Relaxed structures: P6/mmm MgB2(10-11) on Pnma TiSi(110)

8 cells of MgB2(10-11) on 3 of TiSi(110), with [10-1-2] along [1-11]; the film is strained by +4.3% and −0.9% in the plane and −0.8% along its normal. The learned potential PET-MAD placed the film on the substrate, for up to three pairs of terminations. DFT then relaxed up to 6 Å on each side of the interface, with the rest of the substrate held and the rest of the film rigid, and the same atoms of each slab alone.

The interface (96 B, 48 Mg, 48 Si and 48 Ti atoms), relaxed in r2SCAN+rVV10:
240
Lattice="4.9881 7.4433 0 -9.9762 7.4433 0 0 0 38.4" pbc="T T F"
Si -8.141 8.054 7.009
Si -3.152 8.054 7.009
Si 1.836 8.054 7.009
Ti -5.627 7.457 7.627
Ti -0.639 7.457 7.627
Ti 4.349 7.457 7.627
Ti 0.602 2.746 8.127
Ti -4.386 10.189 8.127
Ti 0.602 10.189 8.127
Si -1.855 2.145 8.21
Si -6.843 9.588 8.21
Si -1.855 9.588 8.21
Si -4.355 5.261 8.48
Si 0.633 5.261 8.48
Si -4.355 12.705 8.48
Ti -1.896 4.509 9.139
Ti -6.884 11.953 9.139
Ti -1.896 11.953 9.139
Ti -8.123 7.362 9.537
Ti -3.135 7.362 9.537
Ti 1.853 7.362 9.537
Si -5.708 6.593 9.957
Si -0.72 6.593 9.957
Si 4.268 6.593 9.957
Si -3.172 2.371 10.261
Si -8.161 9.814 10.261
Si -3.172 9.814 10.261
Ti -0.628 1.622 10.635
Ti -5.616 9.065 10.635
Ti -0.628 9.065 10.635
Ti -4.343 4.509 11.076
Ti 0.645 4.509 11.076
Ti -4.343 11.952 11.076
Si -1.756 3.751 11.543
Si -6.744 11.195 11.543
Si -1.756 11.195 11.543
Si -9.251 6.955 11.809
Si -4.263 6.955 11.809
Si 0.725 6.955 11.809
Ti -6.847 6.202 12.23
Ti -1.859 6.202 12.23
Ti 3.129 6.202 12.23
Ti -8.121 9.07 12.681
Ti -3.133 9.07 12.681
Ti 1.855 9.07 12.681
Si -0.722 0.879 13.099
Si -5.71 8.322 13.099
Si -0.722 8.322 13.099
Si -3.216 4.101 13.377
Si 1.772 4.101 13.377
Si -3.216 11.544 13.377
Ti -0.639 3.353 13.795
Ti -5.627 10.796 13.795
Ti -0.639 10.796 13.795
Ti -4.353 6.238 14.243
Ti -4.363 13.658 14.215
Ti 0.63 6.22 14.261
Si -6.785 5.515 14.639
Si 3.196 5.499 14.613
Si -1.753 5.442 14.711
Si -4.241 8.718 14.936
Si 0.716 8.684 14.948
Si 0.72 1.206 15.042
Ti -1.856 7.91 15.37
Ti 3.161 7.943 15.408
Ti -6.799 7.976 15.405
Ti -3.103 3.331 15.872
Ti 1.892 3.384 15.886
Ti -3.102 10.884 15.861
Si -0.717 10.037 16.286
Si -5.677 10.075 16.253
Si -0.66 2.576 16.395
Si -3.261 5.785 16.505
Si 1.817 5.84 16.498
Si -3.215 13.517 16.494
Ti -5.537 12.545 16.694
Ti -5.674 5.163 16.811
Ti -0.611 5.049 17.058
Ti 0.63 7.895 17.35
Ti -4.378 7.97 17.332
Si -2.003 7.188 17.817
Si 3.19 7.188 17.934
Si -6.721 7.294 18.124
Si 0.7 10.235 18.164
Si -4.239 10.408 18.165
Si 0.728 2.948 18.43
Ti -9.259 7.8 18.459
Ti -6.669 9.876 18.56
Ti -1.824 2.264 18.696
Ti -1.89 9.53 18.699
Ti -3.017 12.526 18.739
Ti -3.25 4.913 18.93
Ti 1.849 5.173 18.952
Si -5.691 4.447 19.132
Si -5.563 12.648 19.051
Si -0.364 6.597 19.311
B -7.697 7.071 20.185
B -0.249 1.56 20.302
B -3.982 10.056 20.337
B -2.638 3.47 20.486
B -6.601 11.755 20.496
B -4.899 5.519 20.59
B -1.349 8.267 20.619
B 1.015 6.27 20.718
Mg -5.284 7.973 20.683
Mg -0.428 4.276 20.805
Mg 3.345 7.124 20.837
Mg 0.893 9.01 20.78
B -9.206 7.729 20.937
B -6.661 5.876 20.983
Mg -2.738 6.42 21.046
Mg -7.963 9.866 20.992
B -1.727 2.13 21.064
B -2.935 8.791 21.05
B -5.572 10.456 21.069
Mg -4.13 12.619 21.127
B -4.086 4.12 21.189
B 1.921 4.924 21.239
Mg -1.621 10.801 21.154
B -0.461 6.946 21.343
B -4.838 14.343 22.528
B 1.341 4.07 22.649
B -3.595 7.883 22.609
B 2.652 8.737 22.574
B -6.112 9.635 22.568
B 0.219 10.648 22.622
B -2.316 12.498 22.614
B -1.105 5.973 22.696
Mg -7.487 7.6 22.936
Mg -0.034 2.019 22.978
Mg -2.468 3.898 23.009
Mg -4.984 5.784 22.991
Mg 1.249 6.718 23.049
Mg -1.229 8.598 23.048
Mg -3.782 10.387 23.008
Mg -6.292 12.24 23.005
B -0.185 4.609 23.336
B 3.597 7.402 23.261
B -5.167 8.335 23.264
B 1.129 9.278 23.294
B -7.664 10.161 23.315
B -3.879 13.002 23.308
B -2.646 6.524 23.354
B -1.363 11.173 23.354
B -0.789 3.708 24.727
B -3.275 5.596 24.735
B 2.971 6.51 24.714
B -5.766 7.429 24.707
B 0.478 8.385 24.719
B -8.267 9.281 24.722
B -2.022 10.25 24.73
B -4.525 12.098 24.717
Mg -2.18 1.63 25.068
Mg -4.663 3.497 25.08
Mg 1.549 4.419 25.08
Mg -7.166 5.369 25.076
Mg -0.934 6.299 25.095
Mg -9.664 7.219 25.055
Mg -3.439 8.163 25.08
Mg -5.937 9.997 25.066
B 0.146 2.353 25.425
B -2.348 4.214 25.425
B -4.842 6.075 25.425
B 1.393 7.005 25.425
B -7.336 7.936 25.425
B -1.101 8.866 25.425
B -3.595 10.727 25.425
B -6.089 12.588 25.425
B -0.465 1.44 26.821
B -2.959 3.301 26.821
B -5.453 5.162 26.821
B 0.782 6.092 26.821
B -7.947 7.022 26.821
B -1.712 7.953 26.821
B -4.206 9.814 26.821
B -6.7 11.674 26.821
Mg -0.626 4.025 27.149
Mg -3.12 5.886 27.149
Mg 3.115 6.816 27.149
Mg -5.614 7.747 27.149
Mg 0.621 8.677 27.149
Mg -8.108 9.607 27.149
Mg -1.873 10.538 27.149
Mg -4.367 12.399 27.149
B -2.032 1.93 27.511
B -4.526 3.791 27.511
B 1.709 4.721 27.511
B -7.02 5.651 27.511
B -0.785 6.582 27.511
B -9.514 7.512 27.511
B -3.279 8.443 27.511
B -5.773 10.303 27.511
B 1.086 3.834 28.931
B -1.408 5.695 28.931
B -3.902 7.556 28.931
B 2.333 8.486 28.931
B -6.396 9.417 28.931
B -0.161 10.347 28.931
B -2.655 12.208 28.931
B -5.149 14.069 28.931
Mg -0.297 1.752 29.17
Mg -2.791 3.613 29.17
Mg -5.285 5.474 29.17
Mg 0.95 6.404 29.17
Mg -7.779 7.335 29.17
Mg -1.544 8.265 29.17
Mg -4.038 10.126 29.17
Mg -6.532 11.986 29.17
B -0.436 4.381 29.609
B -2.931 6.242 29.609
B 3.305 7.172 29.609
B -5.425 8.103 29.609
B 0.81 9.033 29.609
B -7.919 9.963 29.609
B -1.683 10.894 29.609
B -4.178 12.755 29.609
B -1.056 3.465 31.183
B -3.55 5.326 31.183
B 2.685 6.257 31.183
B -6.044 7.187 31.183
B 0.191 8.117 31.183
B -8.538 9.048 31.183
B -2.303 9.978 31.183
B -4.797 11.839 31.183
Mg 1.304 4.2 31.369
Mg -1.19 6.061 31.369
Mg -3.684 7.922 31.369
Mg 2.551 8.852 31.369
Mg -6.178 9.783 31.369
Mg 0.057 10.713 31.369
Mg -2.437 12.574 31.369
Mg -4.931 14.434 31.369
B -0.06 2.191 31.509
B -2.554 4.052 31.509
B -5.048 5.912 31.509
B 1.187 6.843 31.509
B -7.543 7.773 31.509
B -1.307 8.704 31.509
B -3.801 10.565 31.509
B -6.295 12.425 31.509

The strained slab of P6/mmm MgB2(10-11) alone (96 B and 48 Mg atoms), relaxed in r2SCAN+rVV10:
144
Lattice="4.9881 7.4433 0 -9.9762 7.4433 0 0 0 24" pbc="T T F"
B -0.228 1.53 6.537
B -2.723 3.391 6.537
B -5.216 5.252 6.536
B 1.019 6.182 6.537
B -7.71 7.113 6.537
B -1.475 8.043 6.537
B -3.969 9.904 6.537
B -6.463 11.765 6.537
Mg -0.354 4.194 6.723
Mg -2.849 6.055 6.723
Mg 3.387 6.986 6.723
Mg -5.343 7.916 6.723
Mg 0.893 8.846 6.723
Mg -7.837 9.777 6.723
Mg -1.601 10.707 6.723
Mg -4.096 12.568 6.723
B -1.716 2.132 6.861
B -4.21 3.993 6.861
B 2.025 4.923 6.861
B -6.704 5.853 6.861
B -0.469 6.784 6.861
B -9.198 7.714 6.861
B -2.963 8.645 6.861
B -5.457 10.505 6.861
B 1.398 4.029 8.495
B -1.096 5.89 8.495
B -3.591 7.751 8.495
B 2.645 8.681 8.495
B -6.085 9.612 8.495
B 0.151 10.542 8.496
B -2.344 12.403 8.495
B -4.838 14.264 8.495
Mg 0.007 2.021 8.917
Mg -2.487 3.882 8.917
Mg -4.981 5.743 8.917
Mg 1.254 6.673 8.917
Mg -7.475 7.604 8.917
Mg -1.24 8.534 8.917
Mg -3.734 10.395 8.917
Mg -6.228 12.255 8.917
B -0.121 4.582 9.145
B -2.615 6.443 9.145
B 3.62 7.374 9.145
B -5.109 8.304 9.145
B 1.127 9.235 9.145
B -7.603 10.165 9.145
B -1.368 11.096 9.145
B -3.862 12.956 9.145
B -0.761 3.682 10.599
B -3.255 5.543 10.599
B 2.98 6.473 10.599
B -5.749 7.404 10.599
B 0.486 8.334 10.599
B -8.243 9.265 10.599
B -2.008 10.195 10.599
B -4.502 12.056 10.599
Mg 1.578 4.397 10.959
Mg -0.916 6.257 10.959
Mg -3.41 8.118 10.959
Mg 2.825 9.049 10.959
Mg -5.904 9.979 10.959
Mg 0.331 10.909 10.959
Mg -2.163 12.77 10.959
Mg -4.657 14.631 10.959
B 0.173 2.316 11.303
B -2.321 4.177 11.303
B -4.815 6.038 11.303
B 1.42 6.968 11.303
B -7.309 7.899 11.303
B -1.074 8.829 11.303
B -3.568 10.69 11.303
B -6.062 12.551 11.303
B -0.439 1.403 12.698
B -2.933 3.264 12.698
B -5.427 5.124 12.698
B 0.808 6.055 12.698
B -7.921 6.985 12.698
B -1.686 7.916 12.698
B -4.18 9.777 12.698
B -6.674 11.637 12.698
Mg -0.599 3.988 13.026
Mg -3.093 5.849 13.026
Mg 3.142 6.779 13.026
Mg -5.587 7.71 13.026
Mg 0.648 8.64 13.026
Mg -8.082 9.57 13.026
Mg -1.846 10.501 13.026
Mg -4.34 12.362 13.026
B -2.005 1.893 13.388
B -4.499 3.753 13.388
B 1.736 4.684 13.388
B -6.993 5.614 13.388
B -0.758 6.545 13.388
B -9.487 7.475 13.388
B -3.252 8.406 13.388
B -5.746 10.266 13.388
B 1.112 3.797 14.808
B -1.382 5.658 14.808
B -3.876 7.519 14.808
B 2.359 8.449 14.808
B -6.37 9.38 14.808
B -0.135 10.31 14.808
B -2.629 12.171 14.808
B -5.123 14.032 14.808
Mg -0.27 1.715 15.047
Mg -2.764 3.576 15.047
Mg -5.258 5.436 15.047
Mg 0.977 6.367 15.047
Mg -7.752 7.297 15.047
Mg -1.517 8.228 15.047
Mg -4.011 10.089 15.047
Mg -6.505 11.949 15.047
B -0.41 4.344 15.487
B -2.904 6.205 15.487
B 3.331 7.135 15.487
B -5.398 8.066 15.487
B 0.837 8.996 15.487
B -7.892 9.926 15.487
B -1.657 10.857 15.487
B -4.151 12.718 15.487
B -1.029 3.428 17.061
B -3.523 5.289 17.061
B 2.712 6.219 17.061
B -6.018 7.15 17.061
B 0.218 8.08 17.061
B -8.512 9.011 17.061
B -2.276 9.941 17.061
B -4.771 11.802 17.061
Mg 1.33 4.163 17.247
Mg -1.164 6.024 17.247
Mg -3.658 7.885 17.247
Mg 2.577 8.815 17.247
Mg -6.152 9.745 17.247
Mg 0.083 10.676 17.247
Mg -2.411 12.537 17.247
Mg -4.905 14.397 17.247
B -0.034 2.154 17.386
B -2.528 4.015 17.386
B -5.022 5.875 17.386
B 1.213 6.806 17.386
B -7.516 7.736 17.386
B -1.281 8.667 17.386
B -3.775 10.527 17.386
B -6.269 12.388 17.386

The interface (96 B, 48 Mg, 48 Si and 48 Ti atoms), relaxed in r2SCAN+rVV10:
240
Lattice="4.9881 7.4433 0 -9.9762 7.4433 0 0 0 38.4" pbc="T T F"
Ti -3.042 5.649 7.202
Ti 1.946 5.649 7.202
Ti -3.042 13.092 7.202
Si -5.536 4.837 7.274
Si -0.548 4.837 7.274
Si -5.536 12.28 7.274
Si -8.194 8.117 7.498
Si -3.206 8.117 7.498
Si 1.782 8.117 7.498
Ti -5.611 7.326 8.152
Ti -0.623 7.326 8.152
Ti 4.365 7.326 8.152
Ti 0.637 2.788 8.579
Ti -4.351 10.232 8.579
Ti 0.637 10.232 8.579
Si -1.806 2.088 8.749
Si -6.794 9.532 8.749
Si -1.806 9.532 8.749
Si -4.306 5.229 9.262
Si 0.682 5.229 9.262
Si -4.306 12.672 9.262
Ti -1.872 4.489 9.636
Ti -6.86 11.932 9.636
Ti -1.872 11.932 9.636
Ti -8.126 7.371 10.08
Ti -3.138 7.371 10.08
Ti 1.85 7.371 10.08
Si -5.734 6.614 10.543
Si -0.746 6.614 10.543
Si 4.242 6.614 10.543
Si -8.173 9.805 10.777
Si -3.185 9.805 10.777
Si 1.804 9.805 10.777
Ti -0.634 1.622 11.181
Ti -5.622 9.065 11.181
Ti -0.634 9.065 11.181
Ti -4.353 4.475 11.688
Ti 0.636 4.475 11.688
Ti -4.353 11.918 11.688
Si -1.774 3.738 12.085
Si -6.762 11.181 12.085
Si -1.774 11.181 12.085
Si -9.254 6.939 12.355
Si -4.266 6.939 12.355
Si 0.722 6.939 12.355
Ti -6.843 6.191 12.772
Ti -1.855 6.191 12.772
Ti 3.133 6.191 12.772
Ti -8.121 9.07 13.242
Ti -3.133 9.07 13.242
Ti 1.855 9.07 13.242
Si -0.731 8.309 13.647
Si -0.719 0.877 13.652
Si -5.68 8.313 13.68
Si -3.206 4.126 13.913
Si -3.224 11.524 13.945
Si 1.776 4.082 13.964
Ti -0.644 3.346 14.349
Ti -0.622 10.805 14.282
Ti -5.628 10.758 14.386
Ti 0.629 6.206 14.84
Ti -4.4 13.648 14.786
Ti -4.342 6.229 14.857
Si -6.763 5.487 15.178
Si 3.19 5.422 15.316
Si -1.794 5.49 15.262
Si 0.743 8.671 15.447
Si 0.723 1.22 15.518
Si -4.238 8.666 15.616
Ti 3.107 7.906 15.94
Ti -6.828 7.947 15.963
Ti -1.829 7.933 15.984
Ti -3.082 3.367 16.293
Ti 1.846 3.318 16.44
Ti -3.097 10.868 16.426
Si -0.643 10.098 16.65
Si -0.704 2.6 16.792
Si -5.596 10.044 16.911
Si -3.24 13.393 16.973
Si 1.715 5.726 17.234
Si -3.211 5.779 17.238
Ti -5.675 5.103 17.385
Ti -0.693 5.051 17.539
Ti -5.498 12.448 17.579
Ti 0.588 8.071 17.869
Ti -9.395 8.003 18.008
Ti -4.354 7.873 18.327
Si 3.194 7.017 18.417
Si -4.23 3.311 18.512
Si -6.781 7.098 18.493
Si -1.804 7.157 18.588
Ti -2.098 2.064 18.809
Si 0.528 3.163 18.825
Ti -7.06 9.525 18.823
Ti -1.559 9.847 18.86
Si -3.099 11.978 18.904
B -3.26 6.521 20.142
B 0.495 9.325 20.073
B -0.77 4.351 20.171
B -5.766 8.324 20.221
B -4.546 12.903 20.217
B 2.997 7.485 20.321
B 1.713 2.725 20.471
Mg 3.127 4.76 20.51
Mg -5.636 5.539 20.532
Mg 0.582 6.507 20.525
B -2.171 11.049 20.48
Mg -4.434 10.234 20.611
B -1.759 5.83 20.716
Mg -3.091 3.825 20.797
Mg -8.151 7.43 20.783
Mg -0.553 1.853 20.929
B -4.291 7.717 20.869
Mg -1.965 8.336 20.919
B 1.977 8.715 20.941
B -0.571 10.504 20.933
B 0.714 3.985 21.036
B 4.525 6.821 20.95
B -6.736 9.6 21.015
B -3.053 12.38 21.067
B -1.121 6.71 22.333
B 0.108 0.197 22.436
B -2.428 2.1 22.443
B -4.921 3.951 22.356
B 1.387 4.916 22.358
B -7.378 5.85 22.416
B -3.68 8.573 22.43
B -6.137 10.451 22.431
Mg 2.749 6.952 22.746
Mg -0.975 4.173 22.799
Mg -3.493 6.023 22.751
Mg -5.966 7.852 22.777
Mg 0.274 8.804 22.758
Mg -2.258 10.665 22.838
Mg -4.743 12.53 22.773
Mg 1.53 2.297 22.855
B 0.419 6.257 23.041
B -3.329 3.456 23.11
B 2.925 4.4 23.07
B -5.829 5.32 23.088
B -8.297 7.193 23.135
B -2.111 8.069 23.117
B -4.596 9.927 23.108
B -0.856 1.574 23.159
B -0.22 2.484 24.525
B -2.714 4.355 24.508
B 3.54 5.284 24.503
B -5.204 6.198 24.495
B 1.037 7.137 24.487
B -7.69 8.07 24.522
B -1.454 8.975 24.515
B -3.95 10.849 24.51
Mg 1.206 4.582 24.86
Mg -1.296 6.418 24.85
Mg -3.804 8.273 24.875
Mg 2.432 9.217 24.877
Mg -6.283 10.155 24.874
Mg -0.054 11.086 24.853
Mg -2.549 12.943 24.867
Mg -5.044 14.791 24.872
B -1.136 3.851 25.22
B -3.63 5.712 25.22
B 2.605 6.642 25.22
B -6.124 7.573 25.22
B 0.111 8.503 25.22
B -8.618 9.434 25.22
B -2.383 10.364 25.22
B -4.877 12.225 25.22
B -0.525 4.764 26.616
B -3.019 6.625 26.616
B 3.216 7.556 26.616
B -5.513 8.486 26.616
B 0.722 9.417 26.616
B -8.007 10.347 26.616
B -1.772 11.277 26.616
B -4.266 13.138 26.616
Mg -0.364 2.179 26.943
Mg -2.858 4.04 26.943
Mg -5.352 5.901 26.943
Mg 0.883 6.831 26.943
Mg -7.846 7.762 26.943
Mg -1.611 8.692 26.943
Mg -4.105 10.553 26.943
Mg -6.599 12.414 26.943
B 1.042 4.275 27.306
B -1.452 6.135 27.306
B -3.946 7.996 27.306
B 2.289 8.927 27.306
B -6.44 9.857 27.306
B -0.205 10.787 27.306
B -2.699 12.648 27.306
B -5.193 14.509 27.306
B -2.076 2.37 28.726
B -4.57 4.231 28.726
B 1.665 5.161 28.726
B -7.064 6.092 28.726
B -0.829 7.022 28.726
B -9.558 7.952 28.726
B -3.323 8.883 28.726
B -5.817 10.744 28.726
Mg -0.693 4.452 28.965
Mg -3.187 6.313 28.965
Mg 3.048 7.244 28.965
Mg -5.681 8.174 28.965
Mg 0.554 9.104 28.965
Mg -8.175 10.035 28.965
Mg -1.94 10.965 28.965
Mg -4.434 12.826 28.965
B -0.553 1.823 29.404
B -3.047 3.684 29.404
B -5.542 5.545 29.404
B 0.694 6.475 29.404
B -8.036 7.406 29.404
B -1.8 8.336 29.404
B -4.295 10.197 29.404
B -6.788 12.058 29.404
B 0.066 2.739 30.978
B -2.428 4.6 30.978
B -4.922 6.461 30.978
B 1.313 7.391 30.978
B -7.416 8.322 30.978
B -1.181 9.252 30.978
B -3.675 11.113 30.978
B -6.169 12.974 30.978
Mg -2.294 2.004 31.164
Mg -4.788 3.865 31.164
Mg 1.447 4.796 31.164
Mg -7.282 5.726 31.164
Mg -1.047 6.656 31.164
Mg -9.776 7.587 31.164
Mg -3.541 8.517 31.164
Mg -6.035 10.378 31.164
B -0.93 4.013 31.304
B -3.424 5.874 31.304
B 2.811 6.805 31.304
B -5.918 7.735 31.304
B 0.318 8.666 31.304
B -8.412 9.596 31.304
B -2.177 10.526 31.304
B -4.671 12.387 31.304
